Relaxed structures from a DFT study of Ti on Ru's site at the prismatic ⟨a⟩ edge dislocation in Ru (P63/mmc)

They can include metastable forms and reference structures, such as a clean host or a free molecule. Learned potentials proposed many of the starting structures, and made any amorphous part.

The defect in the dipole's cell (Ru647Ti), relaxed in PBEsol with the first 422 atoms held:
648
Lattice="36.5623 0 0 1.2785 27.9945 0 0 0 8.4954" pbc="T T T"
Ru 24.765 1.202 0.001
Ru 27.54 1.221 0.001
Ru 21.99 1.262 0.001
Ru 30.333 1.317 0.001
Ru 19.19 1.385 0.001
Ru 33.139 1.44 0.001
Ru 16.396 1.511 0.001
Ru 13.59 1.647 0.001
Ru 35.95 1.571 0.001
Ru 2.203 1.706 0.001
Ru 5.069 1.844 0.001
Ru 10.767 1.772 0.001
Ru 7.897 1.909 0.001
Ru 26.142 3.534 0.001
Ru 20.654 3.629 0.001
Ru 23.401 3.554 0.001
Ru 28.887 3.576 0.001
Ru 17.89 3.741 0.001
Ru 31.65 3.666 0.001
Ru 34.426 3.784 0.001
Ru 0.657 3.914 0.001
Ru 15.121 3.865 0.001
Ru 12.313 3.998 0.001
Ru 3.474 4.056 0.001
Ru 9.509 4.143 0.001
Ru 6.395 4.243 0.001
Ru 22.066 5.915 0.001
Ru 24.777 5.869 0.001
Ru 27.488 5.876 0.001
Ru 30.207 5.932 0.001
Ru 19.352 6 0.001
Ru 32.933 6.026 0.001
Ru 16.627 6.112 0.001
Ru 35.669 6.143 0.001
Ru 13.882 6.231 0.001
Ru 1.887 6.271 0.001
Ru 4.671 6.44 0
Ru 8.126 6.424 0.002
Ru 11.076 6.373 0.001
Ru 20.774 8.295 0.001
Ru 18.115 8.397 0.001
Ru 34.137 8.417 0.001
Ru 15.479 8.521 0.001
Ru 36.764 8.554 0.001
Ru 2.775 8.739 0.001
Ru 12.884 8.674 0.001
Ru 5.314 8.927 0
Ru 10.343 8.872 0.001
Ru 7.816 8.973 0
Ru 16.89 10.828 0.001
Ru 1.378 11.002 0.001
Ru 14.286 10.968 0.001
Ru 11.699 11.111 0
Ru 3.963 11.15 0
Ru 9.12 11.232 0
Ru 6.54 11.268 0
Ru 15.657 13.281 0.001
Ru 2.6 13.446 0.001
Ru 13.059 13.422 0.001
Ru 10.453 13.534 0
Ru 5.211 13.555 0
Ru 7.834 13.588 0
Ru 14.404 15.726 0.001
Ru 3.868 15.844 0.001
Ru 11.784 15.834 0.001
Ru 6.508 15.903 0
Ru 9.151 15.898 0
Ru 15.769 18.034 0.001
Ru 2.503 18.141 0.001
Ru 13.133 18.141 0.001
Ru 5.159 18.216 0.001
Ru 7.822 18.243 0
Ru 10.483 18.217 0.001
Ru 17.189 20.329 0.001
Ru 1.092 20.422 0.001
Ru 14.523 20.439 0.001
Ru 3.776 20.514 0.001
Ru 11.845 20.524 0.001
Ru 6.469 20.566 0.001
Ru 9.158 20.57 0.001
Ru 15.982 22.708 0.001
Ru 2.343 22.786 0.001
Ru 13.249 22.813 0.001
Ru 5.077 22.868 0.001
Ru 7.804 22.904 0.001
Ru 10.526 22.884 0.001
Ru 20.261 24.809 0.001
Ru 17.467 24.945 0.001
Ru 34.643 24.894 0.001
Ru 37.432 25.022 0.001
Ru 3.651 25.136 0.001
Ru 14.694 25.067 0.001
Ru 6.417 25.216 0.001
Ru 9.171 25.229 0.001
Ru 11.925 25.176 0.001
Ru 21.782 27.03 0.001
Ru 30.282 26.962 0.001
Ru 33.114 27.098 0.001
Ru 18.981 27.157 0.001
Ru 35.924 27.229 0.001
Ru 16.175 27.292 0.001
Ru 2.173 27.36 0.001
Ru 13.38 27.418 0.001
Ru 4.981 27.483 0.001
Ru 10.567 27.534 0.001
Ru 7.786 27.562 0.001
Ru 26.152 0.435 2.125
Ru 23.372 0.461 2.125
Ru 28.958 0.516 2.125
Ru 20.559 0.578 2.125
Ru 31.766 0.639 2.125
Ru 17.763 0.703 2.125
Ru 14.957 0.839 2.125
Ru 34.579 0.771 2.125
Ru 0.827 0.902 2.125
Ru 3.659 1.037 2.125
Ru 12.157 0.965 2.125
Ru 6.496 1.134 2.125
Ru 9.307 1.102 2.125
Ru 22.014 2.82 2.125
Ru 24.768 2.768 2.125
Ru 27.522 2.782 2.125
Ru 19.245 2.928 2.125
Ru 30.288 2.863 2.125
Ru 16.472 3.05 2.125
Ru 33.07 2.978 2.125
Ru 35.86 3.106 2.125
Ru 2.108 3.243 2.125
Ru 13.678 3.187 2.125
Ru 10.872 3.315 2.124
Ru 4.968 3.399 2.125
Ru 7.934 3.515 2.124
Ru 23.413 5.112 2.125
Ru 26.134 5.093 2.125
Ru 28.861 5.13 2.125
Ru 20.689 5.183 2.125
Ru 31.595 5.213 2.125
Ru 17.957 5.288 2.125
Ru 34.339 5.323 2.125
Ru 0.541 5.446 2.125
Ru 15.217 5.404 2.125
Ru 12.43 5.527 2.125
Ru 3.346 5.568 2.125
Ru 6.318 5.638 2.125
Ru 9.603 5.611 2.124
Ru 22.092 7.472 2.125
Ru 19.414 7.556 2.125
Ru 16.748 7.666 2.125
Ru 35.508 7.695 2.125
Ru 1.57 7.84 2.125
Ru 14.112 7.795 2.125
Ru 4.108 8.04 2.125
Ru 6.596 8.019 2.122
Ru 11.534 7.96 2.124
Ru 9.025 8.075 2.125
Ru 18.169 9.961 2.125
Ru 15.552 10.085 2.125
Ru 36.681 10.11 2.125
Ru 12.957 10.219 2.124
Ru 2.706 10.267 2.124
Ru 5.28 10.43 2.124
Ru 10.38 10.374 2.124
Ru 7.823 10.495 2.124
Ru 16.926 12.399 2.125
Ru 14.328 12.541 2.125
Ru 1.331 12.571 2.125
Ru 3.927 12.704 2.124
Ru 11.735 12.678 2.124
Ru 6.529 12.803 2.124
Ru 9.135 12.777 2.124
Ru 15.679 14.852 2.125
Ru 2.579 14.997 2.124
Ru 13.073 14.981 2.124
Ru 5.198 15.096 2.124
Ru 7.83 15.126 2.124
Ru 10.457 15.081 2.124
Ru 14.427 17.294 2.125
Ru 3.847 17.399 2.124
Ru 11.796 17.395 2.124
Ru 6.497 17.454 2.124
Ru 9.149 17.451 2.124
Ru 15.822 19.598 2.125
Ru 2.46 19.695 2.125
Ru 13.163 19.7 2.124
Ru 5.136 19.769 2.124
Ru 7.815 19.795 2.124
Ru 10.493 19.772 2.124
Ru 17.312 21.883 2.125
Ru 1.005 21.973 2.125
Ru 14.585 21.995 2.125
Ru 3.73 22.066 2.125
Ru 6.45 22.121 2.124
Ru 9.16 22.127 2.124
Ru 11.872 22.081 2.124
Ru 18.818 24.131 2.125
Ru 36.076 24.216 2.125
Ru 2.289 24.333 2.125
Ru 16.049 24.255 2.125
Ru 5.052 24.422 2.124
Ru 10.537 24.442 2.125
Ru 13.284 24.367 2.125
Ru 7.796 24.463 2.124
Ru 20.35 26.348 2.125
Ru 34.553 26.429 2.125
Ru 17.544 26.485 2.125
Ru 14.748 26.611 2.125
Ru 37.363 26.559 2.125
Ru 3.606 26.682 2.125
Ru 11.949 26.733 2.125
Ru 6.4 26.777 2.125
Ru 9.174 26.795 2.124
Ru 24.765 1.202 4.249
Ru 27.54 1.221 4.249
Ru 21.99 1.262 4.249
Ru 30.333 1.317 4.249
Ru 19.19 1.385 4.249
Ru 33.139 1.44 4.249
Ru 16.396 1.511 4.249
Ru 13.59 1.647 4.249
Ru 35.95 1.571 4.249
Ru 2.203 1.706 4.249
Ru 5.069 1.844 4.248
Ru 10.767 1.772 4.249
Ru 7.897 1.909 4.248
Ru 26.142 3.534 4.249
Ru 20.654 3.629 4.249
Ru 23.401 3.554 4.249
Ru 28.887 3.576 4.249
Ru 17.89 3.741 4.249
Ru 31.65 3.666 4.249
Ru 34.426 3.784 4.249
Ru 0.657 3.914 4.249
Ru 15.121 3.864 4.249
Ru 12.313 3.998 4.249
Ru 3.474 4.056 4.248
Ru 9.509 4.143 4.249
Ru 6.395 4.243 4.249
Ru 22.066 5.915 4.249
Ru 24.777 5.869 4.249
Ru 27.488 5.876 4.249
Ru 30.207 5.932 4.249
Ru 19.352 6 4.249
Ru 32.933 6.026 4.249
Ru 16.627 6.112 4.249
Ru 35.669 6.143 4.249
Ru 13.882 6.231 4.248
Ru 1.887 6.271 4.248
Ru 4.671 6.439 4.248
Ru 8.126 6.424 4.25
Ru 11.076 6.373 4.249
Ru 20.774 8.295 4.249
Ru 18.115 8.397 4.249
Ru 34.137 8.417 4.249
Ru 15.479 8.521 4.249
Ru 36.764 8.554 4.249
Ru 2.775 8.739 4.248
Ru 12.884 8.674 4.248
Ru 5.314 8.927 4.248
Ru 10.343 8.872 4.249
Ru 7.816 8.973 4.247
Ru 16.89 10.828 4.249
Ru 1.378 11.002 4.248
Ru 14.286 10.968 4.249
Ru 11.699 11.111 4.248
Ru 3.963 11.15 4.248
Ru 9.12 11.232 4.248
Ru 6.54 11.268 4.248
Ru 15.657 13.281 4.249
Ru 2.6 13.446 4.248
Ru 13.059 13.422 4.248
Ru 10.453 13.534 4.248
Ru 5.211 13.555 4.248
Ru 7.834 13.588 4.248
Ru 14.404 15.726 4.248
Ru 3.868 15.844 4.248
Ru 11.784 15.834 4.248
Ru 6.508 15.903 4.248
Ru 9.151 15.898 4.248
Ru 15.769 18.034 4.249
Ru 2.503 18.141 4.248
Ru 13.133 18.141 4.248
Ru 5.159 18.216 4.248
Ru 7.822 18.243 4.248
Ru 10.483 18.217 4.248
Ru 17.189 20.329 4.249
Ru 1.092 20.422 4.249
Ru 14.523 20.439 4.248
Ru 3.776 20.514 4.248
Ru 11.845 20.524 4.248
Ru 6.469 20.566 4.248
Ru 9.158 20.57 4.248
Ru 15.982 22.708 4.249
Ru 2.343 22.786 4.249
Ru 13.249 22.813 4.248
Ru 5.077 22.868 4.248
Ru 7.804 22.904 4.248
Ru 10.526 22.884 4.248
Ru 20.261 24.809 4.249
Ru 17.467 24.945 4.249
Ru 34.643 24.894 4.249
Ru 37.432 25.022 4.249
Ru 3.651 25.136 4.249
Ru 14.694 25.067 4.249
Ru 6.417 25.216 4.248
Ru 9.171 25.229 4.248
Ru 11.925 25.176 4.248
Ru 21.782 27.03 4.249
Ru 30.282 26.962 4.249
Ru 33.114 27.098 4.249
Ru 18.981 27.157 4.249
Ru 35.924 27.229 4.249
Ru 16.175 27.292 4.249
Ru 2.173 27.36 4.249
Ru 13.38 27.418 4.249
Ru 4.981 27.483 4.249
Ru 10.567 27.534 4.248
Ru 7.786 27.562 4.248
Ru 26.152 0.435 6.373
Ru 23.372 0.461 6.373
Ru 28.958 0.516 6.373
Ru 20.559 0.578 6.373
Ru 31.766 0.639 6.373
Ru 17.763 0.703 6.373
Ru 14.957 0.839 6.372
Ru 34.579 0.771 6.373
Ru 0.827 0.902 6.372
Ru 3.659 1.037 6.372
Ru 12.157 0.965 6.373
Ru 6.496 1.134 6.372
Ru 9.307 1.102 6.372
Ru 22.014 2.82 6.373
Ru 24.768 2.768 6.373
Ru 27.522 2.782 6.373
Ru 19.245 2.928 6.373
Ru 30.288 2.863 6.373
Ru 16.472 3.05 6.373
Ru 33.07 2.978 6.373
Ru 35.86 3.106 6.372
Ru 2.108 3.243 6.372
Ru 13.678 3.187 6.373
Ru 10.872 3.315 6.372
Ru 4.968 3.399 6.372
Ru 7.934 3.515 6.372
Ru 23.413 5.112 6.373
Ru 26.134 5.093 6.373
Ru 28.861 5.13 6.373
Ru 20.689 5.183 6.373
Ru 31.595 5.213 6.373
Ru 17.957 5.288 6.373
Ru 34.339 5.323 6.372
Ru 0.541 5.446 6.372
Ru 15.217 5.404 6.373
Ru 12.43 5.527 6.373
Ru 3.346 5.568 6.373
Ru 6.318 5.638 6.373
Ru 9.602 5.611 6.372
Ru 22.092 7.472 6.373
Ru 19.414 7.556 6.373
Ru 16.748 7.666 6.373
Ru 35.508 7.695 6.373
Ru 1.57 7.84 6.373
Ru 14.112 7.795 6.372
Ru 4.108 8.04 6.372
Ru 6.596 8.019 6.37
Ru 11.534 7.96 6.372
Ru 9.025 8.075 6.372
Ru 18.169 9.961 6.373
Ru 15.552 10.085 6.372
Ru 36.681 10.11 6.372
Ru 12.957 10.219 6.372
Ru 2.706 10.267 6.372
Ru 5.28 10.43 6.371
Ru 10.38 10.374 6.372
Ru 7.823 10.495 6.371
Ru 16.926 12.399 6.372
Ru 14.328 12.541 6.372
Ru 1.331 12.571 6.372
Ru 3.927 12.704 6.372
Ru 11.735 12.678 6.372
Ru 6.529 12.803 6.371
Ru 9.135 12.777 6.371
Ru 15.679 14.852 6.372
Ru 2.579 14.997 6.372
Ru 13.073 14.981 6.372
Ru 5.198 15.096 6.371
Ru 7.83 15.126 6.372
Ru 10.457 15.081 6.371
Ru 14.427 17.294 6.372
Ru 3.847 17.399 6.372
Ru 11.796 17.395 6.372
Ru 6.497 17.454 6.372
Ru 9.149 17.451 6.372
Ru 15.822 19.598 6.372
Ru 2.46 19.695 6.372
Ru 13.163 19.7 6.372
Ru 5.136 19.769 6.372
Ru 7.815 19.795 6.372
Ru 10.493 19.772 6.372
Ru 17.312 21.883 6.372
Ru 1.005 21.973 6.372
Ru 14.585 21.995 6.372
Ru 3.73 22.066 6.372
Ru 6.45 22.121 6.372
Ru 9.16 22.127 6.372
Ru 11.872 22.081 6.372
Ru 18.818 24.131 6.372
Ru 36.076 24.216 6.373
Ru 2.289 24.333 6.372
Ru 16.049 24.255 6.372
Ru 5.052 24.422 6.372
Ru 10.537 24.442 6.372
Ru 13.284 24.367 6.372
Ru 7.796 24.463 6.372
Ru 20.35 26.348 6.372
Ru 34.553 26.429 6.373
Ru 17.544 26.485 6.372
Ru 14.748 26.611 6.372
Ru 37.363 26.559 6.372
Ru 3.606 26.682 6.372
Ru 11.949 26.733 6.372
Ru 6.4 26.777 6.372
Ru 9.174 26.795 6.372
Ru 23.445 8.225 0.002
Ru 26.123 8.2 0.001
Ru 28.802 8.227 0.001
Ru 31.477 8.305 0.002
Ru 24.787 10.542 0.001
Ru 27.44 10.543 0.002
Ru 22.142 10.601 0.001
Ru 30.09 10.596 0.001
Ru 19.509 10.701 0.001
Ru 32.725 10.706 0.001
Ru 35.343 10.842 0.001
Ru 23.479 12.914 0.002
Ru 26.106 12.867 0
Ru 28.739 12.899 0.001
Ru 20.864 13.015 0.002
Ru 31.356 13.002 0.002
Ru 18.257 13.143 0.001
Ru 33.964 13.141 0.001
Ru 36.562 13.297 0.001
Ru 24.808 15.224 0.004
Ru 22.201 15.318 0.001
Ru 30.002 15.3 0.004
Ru 32.604 15.429 0.001
Ru 19.609 15.453 0.001
Ru 17.011 15.596 0.001
Ru 35.199 15.591 0
Ru 1.246 15.732 0.001
Ru 23.555 17.623 0.004
Ru 31.231 17.735 0.004
Ru 20.978 17.776 0.001
Ru 18.386 17.909 0.002
Ru 33.818 17.89 0.001
Ru 36.429 18.024 0.002
Ru 24.908 19.931 0.012
Ru 22.4 20.033 0.001
Ru 29.829 19.965 0.007
Ru 19.824 20.2 0.001
Ru 32.367 20.161 0.001
Ru 34.992 20.305 0.001
Ru 24.338 22.391 0.002
Ru 27.633 22.354 0.004
Ru 30.597 22.435 0.001
Ru 21.509 22.469 0.001
Ru 18.722 22.591 0.001
Ru 33.4 22.554 0.001
Ru 36.163 22.677 0.001
Ru 26.013 24.479 0.001
Ru 28.971 24.601 0.001
Ru 23.065 24.681 0.001
Ru 31.833 24.757 0.002
Ru 24.633 26.892 0.001
Ru 27.443 26.863 0.001
Ru 24.78 7.427 2.125
Ru 27.47 7.43 2.125
Ru 30.161 7.485 2.125
Ru 32.847 7.575 2.125
Ru 23.455 9.782 2.125
Ru 26.115 9.75 2.125
Ru 28.779 9.777 2.125
Ru 20.804 9.854 2.125
Ru 31.432 9.861 2.125
Ru 34.069 9.974 2.125
Ru 24.787 12.095 2.125
Ru 27.43 12.094 2.125
Ru 22.151 12.161 2.125
Ru 30.067 12.152 2.125
Ru 19.534 12.269 2.125
Ru 32.691 12.267 2.125
Ru 35.298 12.409 2.125
Ru 26.09 14.398 2.126
Ru 28.736 14.436 2.126
Ru 23.484 14.464 2.125
Ru 20.875 14.572 2.125
Ru 31.335 14.557 2.125
Ru 18.279 14.714 2.125
Ru 33.938 14.702 2.125
Ru 36.534 14.86 2.125
Ti 27.398 16.704 2.126
Ru 24.819 16.756 2.126
Ru 29.97 16.847 2.126
Ru 22.24 16.884 2.125
Ru 19.655 17.027 2.125
Ru 32.556 16.998 2.125
Ru 17.045 17.166 2.125
Ru 35.151 17.157 2.125
Ru 1.213 17.294 2.125
Ru 26.132 19.043 2.126
Ru 23.592 19.12 2.125
Ru 28.604 19.092 2.126
Ru 21.052 19.322 2.125
Ru 31.162 19.26 2.125
Ru 33.734 19.448 2.125
Ru 18.458 19.473 2.125
Ru 36.362 19.582 2.125
Ru 22.865 21.621 2.125
Ru 25.827 21.591 2.123
Ru 29.273 21.567 2.125
Ru 32.056 21.731 2.125
Ru 20.056 21.764 2.125
Ru 34.833 21.856 2.125
Ru 27.552 23.756 2.125
Ru 24.429 23.857 2.125
Ru 30.464 23.946 2.125
Ru 21.627 23.996 2.125
Ru 33.284 24.085 2.125
Ru 26.044 26.087 2.125
Ru 23.172 26.224 2.125
Ru 28.871 26.156 2.125
Ru 31.739 26.295 2.125
Ru 23.445 8.225 4.249
Ru 26.122 8.2 4.25
Ru 28.802 8.227 4.25
Ru 31.478 8.305 4.248
Ru 24.787 10.542 4.249
Ru 27.44 10.543 4.249
Ru 22.142 10.601 4.25
Ru 30.09 10.596 4.249
Ru 19.509 10.701 4.249
Ru 32.725 10.705 4.25
Ru 35.343 10.842 4.248
Ru 23.479 12.914 4.249
Ru 20.864 13.015 4.249
Ru 31.356 13.002 4.249
Ru 18.257 13.143 4.249
Ru 33.964 13.141 4.249
Ru 36.562 13.297 4.249
Ru 24.808 15.224 4.247
Ru 22.201 15.318 4.25
Ru 30.003 15.3 4.246
Ru 32.605 15.429 4.249
Ru 19.609 15.453 4.25
Ru 17.011 15.596 4.248
Ru 35.199 15.591 4.25
Ru 1.246 15.732 4.248
Ru 23.555 17.623 4.247
Ru 31.232 17.735 4.248
Ru 20.978 17.776 4.25
Ru 18.386 17.909 4.248
Ru 33.818 17.89 4.249
Ru 36.429 18.024 4.248
Ru 24.908 19.931 4.239
Ru 29.83 19.965 4.243
Ru 19.824 20.2 4.249
Ru 32.367 20.161 4.249
Ru 34.992 20.305 4.249
Ru 24.339 22.391 4.249
Ru 27.632 22.354 4.245
Ru 30.597 22.435 4.248
Ru 21.509 22.469 4.249
Ru 18.722 22.591 4.249
Ru 33.4 22.554 4.25
Ru 36.163 22.677 4.249
Ru 26.013 24.479 4.25
Ru 28.971 24.601 4.249
Ru 23.065 24.681 4.25
Ru 31.833 24.757 4.248
Ru 24.633 26.892 4.249
Ru 27.443 26.864 4.249
Ru 26.106 12.867 4.251
Ru 28.739 12.899 4.25
Ru 27.406 15.19 4.269
Ru 26.113 17.508 4.264
Ru 28.656 17.579 4.267
Ru 22.4 20.033 4.251
Ru 27.338 19.967 4.271
Ru 24.779 7.426 6.373
Ru 27.47 7.431 6.373
Ru 30.162 7.484 6.373
Ru 32.846 7.576 6.373
Ru 23.453 9.779 6.373
Ru 26.115 9.754 6.373
Ru 28.779 9.781 6.373
Ru 20.803 9.854 6.373
Ru 31.433 9.858 6.373
Ru 34.07 9.974 6.373
Ru 24.784 12.096 6.373
Ru 27.43 12.093 6.373
Ru 22.152 12.162 6.373
Ru 30.07 12.152 6.373
Ru 19.533 12.269 6.373
Ru 32.691 12.268 6.373
Ru 35.299 12.409 6.373
Ru 26.092 14.407 6.373
Ru 28.737 14.443 6.374
Ru 23.483 14.461 6.373
Ru 20.877 14.573 6.373
Ru 31.336 14.553 6.373
Ru 18.278 14.713 6.373
Ru 33.936 14.703 6.373
Ru 36.535 14.859 6.373
Ru 27.394 16.735 6.373
Ru 24.81 16.755 6.373
Ru 29.978 16.842 6.373
Ru 22.236 16.884 6.373
Ru 19.65 17.027 6.373
Ru 32.56 16.997 6.373
Ru 17.046 17.167 6.373
Ru 35.156 17.157 6.373
Ru 1.212 17.294 6.372
Ru 26.114 19.032 6.373
Ru 23.594 19.123 6.373
Ru 28.626 19.08 6.374
Ru 21.052 19.319 6.373
Ru 31.162 19.26 6.373
Ru 33.735 19.445 6.373
Ru 18.457 19.473 6.373
Ru 36.363 19.582 6.373
Ru 22.865 21.62 6.372
Ru 25.821 21.581 6.373
Ru 29.269 21.563 6.373
Ru 32.053 21.729 6.373
Ru 20.056 21.765 6.373
Ru 34.833 21.857 6.373
Ru 27.553 23.752 6.372
Ru 24.43 23.853 6.372
Ru 30.466 23.945 6.373
Ru 21.626 23.996 6.372
Ru 33.283 24.086 6.373
Ru 26.044 26.086 6.373
Ru 23.172 26.224 6.373
Ru 28.871 26.155 6.373
Ru 31.738 26.293 6.373
Ru 27.406 15.19 8.477
Ru 26.113 17.508 8.484
Ru 28.656 17.579 8.479
Ru 27.338 19.967 8.479
